Relaxed structures from a DFT study of interstitial H near the interface of Al2O3 on GaN(0001)

They can include metastable forms and reference structures, such as a clean host or a free molecule. Learned potentials proposed many of the starting structures, and made any amorphous part.

A periodic cell (Al52Ga75H5N75O79, net moment 1 μB), relaxed in r2SCAN:
286
Lattice="11.4785 0 0 -0.4415 11.47 0 -0.3313 -0.3754 23.6772" pbc="T T T"
N 2.539 3.985 0.03
N 7.896 5.477 0.048
N 0.813 10.075 0.028
N 6.981 8.534 0.141
N 6.555 0.157 0.226
N 0.35 1.667 0.211
N 8.777 2.438 0.15
N 4.76 6.256 0.168
N 1.699 7.039 0.239
N 3.918 9.358 0.175
N 10.08 7.798 0.27
N 9.177 10.866 0.276
N 10.962 4.729 0.384
Ga 5.182 1.47 0.685
Ga 2.171 2.184 0.707
Ga 7.384 3.721 0.711
Ga 4.326 4.457 0.749
Ga 2.561 10.62 0.746
Ga 1.295 5.231 0.834
Ga 6.568 6.734 0.779
Ga 3.494 7.567 0.819
Ga 0.366 8.341 0.835
Ga 5.685 9.811 0.825
Ga 10.986 11.311 0.811
Ga 8.312 0.698 0.864
Ga 10.483 2.913 0.892
Ga 9.566 6.016 0.863
Ga 8.709 9.058 0.876
N 5.196 1.431 2.664
N 2.12 2.192 2.674
N 7.408 3.715 2.693
N 4.313 4.476 2.706
N 6.54 6.771 2.732
N 2.551 10.613 2.704
N 10.964 11.357 2.747
N 8.296 0.673 2.785
N 10.508 2.939 2.803
N 1.247 5.249 2.762
N 9.617 6.008 2.791
N 3.445 7.553 2.751
N 0.365 8.315 2.766
N 8.736 9.073 2.799
N 5.659 9.84 2.757
Ga 3.442 0.925 3.349
Ga 5.645 3.204 3.344
Ga 6.514 0.168 3.377
Ga 0.375 1.669 3.397
Ga 8.721 2.459 3.413
Ga 2.563 3.959 3.382
Ga 10.955 4.737 3.417
Ga 7.843 5.486 3.391
Ga 4.768 6.261 3.362
Ga 1.685 7.034 3.408
Ga 10.07 7.797 3.413
Ga 6.966 8.555 3.409
Ga 3.879 9.346 3.377
Ga 0.808 10.095 3.408
Ga 9.187 10.865 3.409
N 6.518 0.168 5.324
N 3.428 0.923 5.307
N 0.354 1.674 5.343
N 5.643 3.212 5.301
N 2.544 3.969 5.333
N 7.846 5.502 5.334
N 4.76 6.277 5.313
N 1.666 7.031 5.35
N 3.87 9.344 5.325
N 0.787 10.09 5.348
N 8.732 2.453 5.357
N 10.945 4.737 5.36
N 10.065 7.798 5.355
N 6.967 8.576 5.351
N 9.183 10.867 5.354
Ga 4.318 4.488 5.938
Ga 8.284 0.663 5.982
Ga 5.187 1.435 5.958
Ga 2.11 2.186 5.989
Ga 10.507 2.948 5.991
Ga 7.4 3.724 5.976
Ga 1.228 5.249 5.999
Ga 9.611 6.013 5.98
Ga 6.527 6.786 5.961
Ga 3.434 7.556 5.958
Ga 0.348 8.309 5.999
Ga 8.744 9.079 5.987
Ga 5.634 9.859 5.97
Ga 2.547 10.616 5.979
Ga 10.949 11.365 6.002
N 8.279 0.658 7.935
N 5.168 1.443 7.906
N 2.091 2.189 7.947
N 10.505 2.943 7.949
N 7.399 3.73 7.925
N 4.31 4.503 7.881
N 9.599 6.011 7.928
N 6.532 6.808 7.905
N 3.42 7.566 7.907
N 8.756 9.082 7.934
N 5.624 9.879 7.92
N 2.526 10.617 7.927
N -0.085 -0.111 7.953
N 1.21 5.252 7.967
N 0.341 8.303 7.951
Ga 5.619 3.223 8.524
Ga 2.564 3.972 8.54
Ga 4.76 6.294 8.495
Ga 6.969 8.611 8.522
Ga 3.855 9.354 8.545
Ga 6.497 0.2 8.578
Ga 3.418 0.917 8.583
Ga 0.334 1.657 8.618
Ga 8.726 2.442 8.552
Ga 10.898 4.739 8.582
Ga 7.833 5.521 8.564
Ga 1.671 7.047 8.58
Ga 10.058 7.78 8.589
Ga 0.783 10.074 8.617
Ga 9.184 10.871 8.585
N 4.767 6.319 10.419
N 6.455 0.262 10.54
N 3.384 0.912 10.542
N 8.72 2.447 10.493
N 5.604 3.245 10.462
N 2.588 3.972 10.5
N 7.8 5.527 10.529
N 10.056 7.749 10.543
N 6.975 8.665 10.455
N 3.841 9.372 10.489
N 9.2 10.885 10.53
N 0.316 1.625 10.606
N 10.864 4.738 10.562
N 1.687 7.024 10.567
N 0.789 10.015 10.584
Ga 7.373 3.714 11.049
Ga 1.212 5.211 10.996
Ga 2.092 2.202 11.145
Ga 10.46 2.922 11.132
Ga 4.353 4.563 11.076
Ga 6.498 6.866 11.066
Ga 3.475 7.585 11.089
Ga 8.762 9.108 11.085
Ga 5.618 9.921 11.062
Ga 8.264 0.664 11.188
Ga 5.095 1.53 11.205
Ga 0.327 8.233 11.247
Ga 2.523 10.603 11.211
Ga 9.524 6.015 11.27
Ga -0.526 11.27 11.292
H 8.306 0.6 12.72
O 1.114 5.017 12.836
O 6.571 7.375 12.835
O 7.278 3.351 12.877
O 4.752 4.809 12.925
O 3.862 7.52 12.897
O 9.06 8.979 12.919
O 5.331 9.988 12.883
O 4.621 2.039 13
O 1.806 2.396 12.977
O 10.392 2.998 13.082
O 9.023 6.141 13.136
O -0.256 10.721 13.095
O 2.558 10.845 13.106
O 0.21 7.858 13.158
Al 8.131 7.681 13.645
Al 0.544 3.547 13.741
Al 5.584 3.363 13.757
Al 5.292 8.371 13.797
Al 8.72 2.912 13.866
Al 3.999 6.083 13.928
Al 0.824 6.379 13.916
Al 4.161 10.852 13.949
Al 10.56 9.215 14.053
Al 2.967 2.362 14.346
Al 1.121 11.147 14.299
O 8.621 1.344 14.737
O -0.293 5.271 14.84
O 2.4 6.225 14.771
O 6.952 8.627 14.839
Al 9.34 5.75 14.902
O 5.505 0.487 14.984
O 4.112 3.618 15.016
O 4.255 9.405 14.983
O 5.067 6.862 15.068
O 9.64 7.656 15.087
O 0.395 0.765 15.193
O 3.025 0.769 15.239
O 6.621 2.986 15.223
O 8.944 4.038 15.158
O 0.715 9.63 15.218
O 9.428 10.273 15.211
O 1.419 3.118 15.26
Al 10.113 0.532 15.364
Al 6.995 1.187 15.567
O 7.514 5.962 15.658
Al 7.944 9.656 15.912
Al 6.488 7.335 16.116
Al 7.422 4.24 16.249
Al 4.469 0.865 16.495
Al 0.627 2.033 16.512
Al 2.399 6.538 16.508
O 7.232 11.103 16.534
Al -0.146 5.142 16.63
Al 4.282 3.968 16.736
Al 4.08 9.166 16.671
O 10.293 1.591 16.775
O 9.72 5.869 16.927
O 0.715 6.605 16.92
O 2.59 8.249 16.862
Al 0.97 9.117 16.874
Al 9.623 7.671 16.975
O 7.962 8.301 17.066
O 6.133 1.447 17.193
O 3.812 2.37 17.375
O 0.169 3.636 17.44
O 5.886 4.533 17.353
O 3.192 5.253 17.411
O 5.333 8.06 17.356
O 10.753 8.975 17.41
O 3.99 10.765 17.449
O 8.461 3.867 17.739
Al 9.458 2.478 18.017
Al 7.118 0.354 18.053
O 1.284 1.489 18.208
O 1.561 9.905 18.454
Al 9.002 5.444 18.604
O 8.463 1.184 18.743
O 9.685 7.295 18.948
Al 3.625 2.36 19.148
Al 0.641 3.011 19.088
Al 5.083 7.673 19.068
Al 10.253 9.332 19.098
Al 1.529 -0.001 19.22
Al 5.956 4.665 19.168
O 5.898 10.796 19.249
O 2.344 3.63 19.341
O 10.628 5.002 19.329
O 8.668 10.155 19.343
Al 4.083 10.646 19.341
O -0.641 11.05 19.326
Al 2.932 5.352 19.354
O 4.673 5.993 19.408
O 1.675 6.657 19.433
O 3.75 8.809 19.404
O 3.389 0.609 19.542
O 10.504 2.282 19.467
Al 1.95 8.47 19.625
Al 9.839 0.516 19.672
O 5.065 3.23 19.733
O 7.567 5.242 19.705
Al -0.192 6.732 19.71
O 6.515 8.094 19.931
Al 7.11 9.695 19.867
O 0.125 8.527 20.023
Al 10.591 4.44 20.997
O 1.596 -0.263 21.13
O 0.602 3.527 21.137
O 3.061 5.151 21.282
O 3.972 10.622 21.298
O 9.372 0.621 21.418
O 6.81 2.051 21.417
O 10.788 6.243 21.436
O 2.042 8.66 21.446
O 3.476 2.284 21.472
Al 5.352 2.948 21.636
O 9.022 3.844 21.569
O 5.847 4.791 21.579
O 7.26 9.756 21.631
Al 3.182 0.455 21.698
Al 7.635 5.139 21.7
O 8.047 6.916 21.722
O 4.839 7.642 21.723
O 10.051 9.224 21.721
Al 2.26 3.638 21.813
Al 0.488 9.599 21.767
Al 6.652 8.063 21.889
Al 8.417 2.106 21.958
Al 4.493 5.896 21.991
Al 3.67 9 22.003
Al 9.678 7.464 22.12
Al 8.797 10.451 22.138
H 6.268 -0.239 22.883
H -0.037 1.296 22.868
H 1.36 6.669 22.895
H 10.559 4.277 23.06
N 3.112 0.511 23.641
N 5.289 2.856 23.658

A periodic cell (Al52Ga75H5N75O79, net moment 1 μB), relaxed in r2SCAN:
286
Lattice="11.4785 0 0 -0.4415 11.47 0 -0.3313 -0.3754 23.6772" pbc="T T T"
N 0.81 10.123 0.028
N 8.74 2.468 0.103
N 2.536 3.991 0.062
N 11.033 4.79 0.145
H 8.392 5.624 0.109
N 4.685 6.259 0.138
N 6.544 0.172 0.226
N 0.322 1.702 0.197
N 6.971 8.543 0.151
N 3.912 9.37 0.182
N 1.681 7.079 0.266
N 10.115 7.904 0.313
N 9.151 10.89 0.284
Ga 7.277 3.659 0.641
Ga 5.135 1.457 0.662
Ga 2.152 2.193 0.698
Ga 4.309 4.45 0.731
Ga 6.47 6.76 0.748
Ga 2.555 10.637 0.741
Ga 8.306 0.736 0.847
Ga 10.472 3.036 0.787
Ga 1.294 5.241 0.814
Ga 3.472 7.585 0.816
Ga 5.679 9.829 0.82
Ga 10.964 11.349 0.795
Ga 0.395 8.42 0.851
Ga 8.694 9.082 0.902
Ga 9.876 6.112 0.992
N 7.416 3.745 2.641
N 5.201 1.447 2.656
N 2.127 2.208 2.672
N 10.521 2.99 2.736
N 4.33 4.492 2.699
N 6.553 6.785 2.704
N 2.563 10.633 2.707
N 10.968 11.383 2.74
N 8.302 0.706 2.774
N 1.268 5.27 2.757
N 3.461 7.569 2.755
N 0.391 8.354 2.787
N 8.745 9.1 2.823
N 5.669 9.858 2.757
N 9.716 6.054 2.895
Ga 3.451 0.946 3.343
Ga 5.663 3.223 3.324
Ga 7.887 5.513 3.331
Ga 6.523 0.191 3.364
Ga 0.369 1.703 3.363
Ga 8.742 2.5 3.367
Ga 2.581 3.976 3.367
Ga 4.784 6.272 3.354
Ga 1.7 7.054 3.409
Ga 6.975 8.569 3.402
Ga 3.889 9.364 3.371
Ga 0.822 10.136 3.414
Ga 9.192 10.9 3.404
Ga 11.008 4.736 3.451
Ga 10.105 7.861 3.459
N 6.535 0.185 5.313
N 3.442 0.943 5.302
N 0.365 1.695 5.321
N 8.758 2.479 5.323
N 5.666 3.229 5.285
N 2.564 3.985 5.324
N 7.873 5.523 5.295
N 4.78 6.292 5.306
N 6.985 8.59 5.344
N 3.884 9.361 5.322
N 10.978 4.743 5.387
N 1.684 7.047 5.355
N 10.088 7.833 5.389
N 0.805 10.116 5.355
N 9.2 10.892 5.35
Ga 5.205 1.453 5.946
Ga 7.427 3.748 5.948
Ga 4.338 4.501 5.926
Ga 6.553 6.795 5.946
Ga -0.071 -0.079 6.001
Ga 8.302 0.691 5.962
Ga 2.121 2.204 5.978
Ga 10.526 2.957 5.996
Ga 1.257 5.264 6.011
Ga 9.633 6.03 5.967
Ga 3.455 7.571 5.954
Ga 0.375 8.333 6.012
Ga 8.756 9.107 5.992
Ga 5.652 9.873 5.957
Ga 2.566 10.637 5.978
N 8.305 0.674 7.914
N 5.189 1.454 7.891
N 2.109 2.202 7.938
N 7.429 3.744 7.898
N 4.329 4.513 7.869
N 9.621 6.024 7.919
N 6.557 6.815 7.89
N 3.443 7.575 7.901
N 8.775 9.098 7.936
N 5.646 9.884 7.903
N 2.548 10.632 7.925
N -0.061 -0.093 7.954
N 10.531 2.949 7.952
N 1.237 5.262 7.976
N 0.367 8.316 7.958
Ga 8.747 2.454 8.546
Ga 5.651 3.236 8.502
Ga 2.589 3.977 8.549
Ga 4.785 6.302 8.487
Ga 6.989 8.618 8.518
Ga 3.878 9.366 8.539
Ga 6.525 0.205 8.553
Ga 3.437 0.934 8.583
Ga 0.363 1.67 8.637
Ga 10.917 4.75 8.581
Ga 7.857 5.53 8.559
Ga 1.696 7.059 8.586
Ga 10.079 7.791 8.588
Ga 0.805 10.088 8.62
Ga 9.206 10.886 8.585
N 5.641 3.254 10.427
N 4.791 6.322 10.408
N 6.996 8.666 10.448
N 6.497 0.25 10.498
N 3.408 0.926 10.536
N 8.746 2.454 10.482
N 2.611 3.975 10.508
N 7.822 5.534 10.52
N 10.078 7.754 10.541
N 3.863 9.377 10.476
N 9.225 10.891 10.529
N 0.355 1.637 10.63
N 10.883 4.744 10.555
N 1.708 7.03 10.567
N 0.808 10.022 10.581
Ga 1.233 5.215 11.003
Ga 10.482 2.929 11.142
Ga 7.399 3.721 11.051
Ga 4.388 4.559 11.064
Ga 6.519 6.869 11.07
Ga 3.5 7.589 11.083
Ga 8.781 9.112 11.09
Ga 5.641 9.925 11.058
Ga 8.287 0.671 11.18
Ga 5.157 1.52 11.162
Ga 2.134 2.212 11.206
Ga 2.546 10.612 11.203
Ga 9.543 6.021 11.275
Ga 0.347 8.239 11.254
Ga -0.503 11.274 11.302
H 8.314 0.614 12.713
O 1.094 5.027 12.832
O 6.585 7.386 12.834
O 4.796 1.929 12.936
O 7.315 3.366 12.873
O 4.782 4.782 12.906
O 3.889 7.512 12.883
O 9.075 8.968 12.92
O 5.34 10.004 12.871
O 1.833 2.454 13.042
O 10.392 2.999 13.08
O 9.03 6.131 13.131
O -0.25 10.713 13.097
O 2.554 10.829 13.083
O 0.219 7.854 13.161
Al 5.598 3.307 13.736
Al 8.143 7.677 13.66
Al 0.504 3.591 13.787
Al 5.296 8.389 13.8
Al 8.724 2.901 13.882
Al 4.032 6.067 13.906
Al 0.83 6.378 13.933
Al 4.163 10.902 13.925
Al 10.568 9.206 14.067
Al 1.133 11.136 14.308
Al 2.832 2.398 14.526
O 2.428 6.197 14.737
O 8.645 1.332 14.752
O -0.298 5.228 14.82
O 6.959 8.625 14.848
Al 9.329 5.732 14.909
O 5.529 0.47 15.005
O 4.106 3.602 14.973
O 4.247 9.427 14.96
O 5.073 6.861 15.062
O 9.632 7.624 15.096
O 3.037 0.733 15.199
O 0.415 0.781 15.181
O 6.632 2.977 15.224
O 8.956 4.018 15.179
O 0.703 9.616 15.227
O 9.434 10.248 15.215
Al 10.14 0.504 15.365
O 1.35 3.145 15.355
Al 7.013 1.178 15.589
O 7.517 5.944 15.661
Al 7.949 9.646 15.937
Al 6.491 7.324 16.123
Al 7.433 4.223 16.286
Al 4.489 0.836 16.485
Al 2.42 6.5 16.48
Al 0.611 1.987 16.631
Al -0.158 5.086 16.625
Al 4.067 9.166 16.648
O 7.238 11.096 16.556
Al 4.318 3.957 16.707
O 10.315 1.453 16.836
O 0.731 6.549 16.839
O 2.595 8.217 16.836
Al 0.962 9.062 16.878
O 9.725 5.833 16.954
Al 9.604 7.617 17.009
O 7.956 8.28 17.079
O 6.126 1.44 17.205
O 3.773 2.357 17.231
O 5.324 8.073 17.345
O 5.886 4.521 17.362
O 3.177 5.194 17.384
O 10.748 8.906 17.428
O -0.013 3.574 17.502
O 3.965 10.755 17.453
O 8.486 3.822 17.76
Al 9.526 2.455 18.019
Al 7.119 0.362 18.075
O 1.501 1.397 18.115
O 1.533 9.841 18.46
Al 9.039 5.367 18.671
O 8.468 1.183 18.751
Al 3.217 2.296 18.909
O 9.671 7.236 18.999
Al 5.048 7.682 19.052
Al 10.247 9.306 19.108
Al 1.511 -0.036 19.194
Al 5.811 4.631 19.203
O 2.085 3.676 19.334
Al 2.871 5.32 19.342
O 5.887 10.786 19.253
O -0.655 11.027 19.29
Al 0.265 3.486 19.387
O 10.673 4.976 19.439
O 4.576 6.026 19.367
O 1.627 6.65 19.427
O 3.726 8.817 19.428
O 8.659 10.122 19.358
Al 4.07 10.653 19.352
O 10.531 2.204 19.493
O 3.362 0.589 19.584
O 4.736 3.223 19.604
Al 1.92 8.447 19.646
Al 9.836 0.501 19.675
O 7.491 5.213 19.652
Al -0.23 6.678 19.82
O 6.482 8.075 19.935
Al 7.093 9.673 19.864
O 0.091 8.514 20.082
O 1.554 -0.29 21.125
O 6.727 2.139 21.314
O 0.494 3.624 21.308
O 5.69 4.755 21.341
O 2.978 5.146 21.275
O 3.959 10.627 21.321
O 9.296 0.63 21.409
O 3.359 2.277 21.531
Al 5.182 2.915 21.485
Al 7.511 5.1 21.522
O 2.025 8.641 21.47
O 8.943 3.889 21.593
O 10.78 6.326 21.566
O 7.227 9.741 21.635
Al 3.134 0.452 21.665
O 8.013 6.88 21.746
O 4.817 7.633 21.739
O 10.006 9.255 21.749
Al 2.198 3.64 21.846
Al 0.457 9.587 21.761
Al 8.338 2.151 21.89
Al 10.59 4.54 21.944
Al 4.422 5.889 21.948
Al 6.626 8.047 21.888
Al 3.654 9.003 22.001
Al 8.747 10.474 22.141
Al 9.617 7.513 22.167
H 6.247 -0.237 22.882
H -0.035 1.31 22.853
H 1.341 6.725 22.922
N 7.104 4.996 23.458
N 3.074 0.506 23.64
N 5.203 2.812 23.615

A periodic cell (Al52Ga75H5N75O79, charge +1), relaxed in HSE06:
286
Lattice="11.4785 0 0 -0.4415 11.47 0 -0.3313 -0.3754 23.6772" pbc="T T T"
N 0.785 10.102 0.045
N 8.721 2.489 0.12
N 2.519 4.017 0.075
N 10.924 4.802 0.133
N 6.533 0.19 0.236
N 0.321 1.706 0.204
N 4.747 6.279 0.204
N 6.956 8.555 0.174
N 3.896 9.372 0.189
N 1.665 7.072 0.26
N 10.03 7.838 0.307
N 9.148 10.9 0.288
N 7.834 5.533 0.463
Ga 5.144 1.498 0.68
Ga 2.148 2.206 0.71
Ga 2.539 10.641 0.75
Ga 10.464 3.02 0.797
Ga 7.317 3.687 0.784
Ga 4.298 4.478 0.775
Ga 1.219 5.247 0.808
Ga 3.456 7.588 0.835
Ga 0.336 8.38 0.849
Ga 5.654 9.852 0.836
Ga 10.959 11.352 0.811
Ga 8.296 0.74 0.861
Ga 9.65 6.044 0.928
Ga 6.466 6.84 0.931
Ga 8.677 9.102 0.912
N 5.176 1.459 2.668
N 2.104 2.214 2.677
N 10.491 2.987 2.739
N 7.383 3.728 2.743
N 4.299 4.503 2.732
N 1.218 5.272 2.748
N 2.534 10.634 2.711
N 10.946 11.386 2.748
N 8.282 0.705 2.784
N 9.622 6.034 2.838
N 6.501 6.82 2.839
N 3.422 7.575 2.768
N 0.342 8.345 2.778
N 8.714 9.103 2.827
N 5.64 9.871 2.77
Ga 6.499 0.202 3.38
Ga 3.424 0.947 3.351
Ga 0.348 1.707 3.372
Ga 8.724 2.486 3.411
Ga 5.618 3.222 3.374
Ga 2.538 3.985 3.376
Ga 10.948 4.752 3.434
Ga 7.831 5.513 3.412
Ga 4.729 6.284 3.412
Ga 1.658 7.055 3.409
Ga 10.056 7.832 3.441
Ga 3.86 9.37 3.386
Ga 0.791 10.127 3.414
Ga 9.174 10.899 3.416
Ga 6.948 8.607 3.459
N 6.512 0.192 5.324
N 3.418 0.943 5.307
N 0.342 1.699 5.324
N 5.631 3.231 5.32
N 2.532 3.99 5.329
N 7.841 5.525 5.348
N 4.743 6.296 5.348
N 3.861 9.364 5.332
N 8.736 2.475 5.353
N 10.941 4.753 5.371
N 1.655 7.049 5.352
N 10.056 7.822 5.374
N 6.961 8.606 5.385
N 0.779 10.113 5.352
N 9.179 10.891 5.357
Ga 11.386 -0.077 6.003
Ga 8.281 0.685 5.981
Ga 5.178 1.451 5.965
Ga 2.098 2.206 5.983
Ga 10.507 2.965 6.001
Ga 7.398 3.742 5.976
Ga 4.303 4.504 5.952
Ga 1.223 5.268 6.009
Ga 9.607 6.032 5.99
Ga 6.52 6.806 5.975
Ga 3.42 7.579 5.973
Ga 0.342 8.331 6.007
Ga 8.741 9.107 6.005
Ga 5.624 9.884 5.982
Ga 2.538 10.637 5.983
N 8.288 0.672 7.926
N 5.171 1.452 7.905
N 2.092 2.202 7.938
N 7.408 3.743 7.917
N 4.308 4.514 7.886
N 9.604 6.026 7.933
N 6.535 6.82 7.912
N 3.421 7.58 7.914
N 8.761 9.098 7.945
N 5.626 9.889 7.921
N 2.527 10.632 7.927
N -0.079 -0.093 7.953
N 10.517 2.955 7.952
N 1.216 5.265 7.972
N 0.345 8.317 7.953
Ga 8.735 2.456 8.545
Ga 5.628 3.235 8.514
Ga 2.567 3.979 8.549
Ga 4.763 6.305 8.499
Ga 6.972 8.623 8.528
Ga 3.858 9.37 8.55
Ga 6.508 0.208 8.568
Ga 3.418 0.933 8.584
Ga 0.346 1.67 8.632
Ga 10.903 4.752 8.587
Ga 7.838 5.533 8.567
Ga 1.674 7.061 8.586
Ga 10.063 7.794 8.594
Ga 0.786 10.089 8.62
Ga 9.191 10.887 8.592
N 5.626 3.252 10.437
N 4.779 6.321 10.419
N 6.488 0.253 10.513
N 3.395 0.923 10.534
N 8.742 2.461 10.475
N 2.6 3.974 10.503
N 7.811 5.537 10.524
N 10.069 7.759 10.543
N 6.986 8.671 10.457
N 3.852 9.38 10.485
N 9.215 10.893 10.536
N 0.342 1.634 10.62
N 10.877 4.748 10.558
N 1.699 7.032 10.564
N 0.799 10.021 10.581
Ga 7.389 3.721 11.041
Ga 1.227 5.217 10.996
Ga 10.477 2.93 11.134
Ga 4.374 4.558 11.069
Ga 6.509 6.873 11.072
Ga 3.49 7.592 11.086
Ga 8.772 9.114 11.092
Ga 5.63 9.927 11.066
Ga 8.281 0.683 11.173
Ga 5.14 1.517 11.162
Ga 2.118 2.211 11.186
Ga 0.34 8.238 11.249
Ga 2.536 10.613 11.205
Ga 9.534 6.025 11.264
Ga -0.51 11.272 11.3
H 8.334 0.669 12.715
O 1.135 5.02 12.825
O 6.584 7.389 12.837
O 4.772 1.912 12.941
O 7.312 3.345 12.854
O 4.781 4.772 12.915
O 3.894 7.515 12.885
O 9.079 8.969 12.92
O 5.332 10.004 12.88
O 1.827 2.434 13.024
O 10.408 2.992 13.068
O 9.039 6.147 13.122
O -0.244 10.704 13.099
O 2.556 10.829 13.088
O 0.239 7.848 13.155
Al 5.602 3.282 13.717
Al 8.145 7.678 13.65
Al 0.525 3.583 13.767
Al 5.3 8.396 13.801
Al 8.731 2.875 13.852
Al 4.056 6.078 13.902
Al 0.869 6.376 13.913
Al 4.161 10.902 13.938
Al 10.576 9.192 14.06
Al 1.139 11.112 14.3
Al 2.851 2.357 14.479
O 2.454 6.197 14.749
O 8.68 1.327 14.766
O -0.261 5.225 14.791
O 6.976 8.626 14.846
Al 9.367 5.739 14.881
O 5.549 0.457 15.012
O 4.108 3.551 14.956
O 4.255 9.425 14.973
O 8.966 4.029 15.117
O 5.09 6.868 15.066
O 9.666 7.633 15.082
O 3.067 0.722 15.21
O 0.451 0.766 15.19
O 6.66 2.945 15.187
O 0.728 9.605 15.23
O 9.462 10.245 15.218
O 1.371 3.133 15.341
Al 10.175 0.496 15.365
Al 7.038 1.161 15.582
O 7.547 5.952 15.663
Al 7.976 9.642 15.923
Al 6.517 7.33 16.112
Al 7.463 4.209 16.204
Al 4.516 0.832 16.489
Al 2.451 6.5 16.491
Al 0.651 1.976 16.629
Al -0.091 5.056 16.578
O 7.262 11.084 16.552
Al 4.281 3.933 16.659
Al 4.091 9.165 16.658
O 10.364 1.435 16.843
O 9.785 5.821 16.875
O 0.773 6.511 16.871
O 2.614 8.217 16.862
Al 0.994 9.08 16.881
Al 9.64 7.619 16.977
O 7.992 8.28 17.067
O 6.157 1.431 17.202
O 5.876 4.491 17.232
O 3.81 2.351 17.276
O 3.21 5.189 17.402
O 5.352 8.07 17.355
O 10.782 8.903 17.428
O 0.032 3.568 17.498
O 3.988 10.752 17.472
O 8.526 3.798 17.688
Al 9.552 2.432 18.003
Al 7.143 0.343 18.067
O 1.526 1.419 18.153
Al 9.118 5.356 18.52
O 1.547 9.85 18.481
O 8.493 1.168 18.745
Al 3.244 2.305 18.942
O 9.689 7.176 18.939
Al 5.805 4.637 18.99
Al 5.074 7.691 19.061
Al 10.292 9.341 19.089
Al 1.539 -0.024 19.22
O 5.918 10.77 19.258
O -0.632 11.05 19.311
Al 0.294 3.48 19.375
O 2.124 3.683 19.387
O 10.678 4.953 19.424
Al 2.927 5.319 19.378
O 7.474 5.261 19.401
O 4.649 6.015 19.367
O 3.743 8.809 19.447
O 8.696 10.112 19.393
Al 4.093 10.65 19.365
O 10.536 2.218 19.502
O 1.661 6.633 19.472
O 3.395 0.604 19.611
Al 9.85 0.515 19.694
O 4.797 3.321 19.656
Al 1.928 8.441 19.654
Al -0.223 6.664 19.791
Al 7.123 9.663 19.879
O 6.501 8.069 19.965
O 0.085 8.496 20.069
O 1.578 -0.282 21.143
Al 7.622 5.168 21.124
O 6.717 2.116 21.311
O 0.514 3.661 21.32
O 3.109 5.124 21.311
O 3.972 10.621 21.331
O 9.29 0.644 21.425
Al 5.236 2.975 21.53
O 10.748 6.322 21.538
O 2.018 8.648 21.472
O 3.417 2.297 21.553
O 8.882 3.945 21.56
O 5.92 4.831 21.577
Al 3.166 0.464 21.677
O 7.254 9.717 21.652
O 7.993 6.816 21.752
O 4.821 7.638 21.759
O 10.017 9.245 21.769
Al 0.467 9.595 21.777
Al 8.305 2.153 21.916
Al 2.234 3.653 21.854
Al 10.581 4.547 21.928
Al 6.612 8.047 21.916
Al 4.517 5.897 22.026
Al 3.646 9.004 22.008
Al 8.762 10.476 22.147
Al 9.612 7.513 22.162
H 6.231 -0.22 22.895
H -0.036 1.311 22.863
H 1.336 6.731 22.919
H 7.469 5.285 23.149
N 3.084 0.526 23.654
N 5.259 2.891 23.662
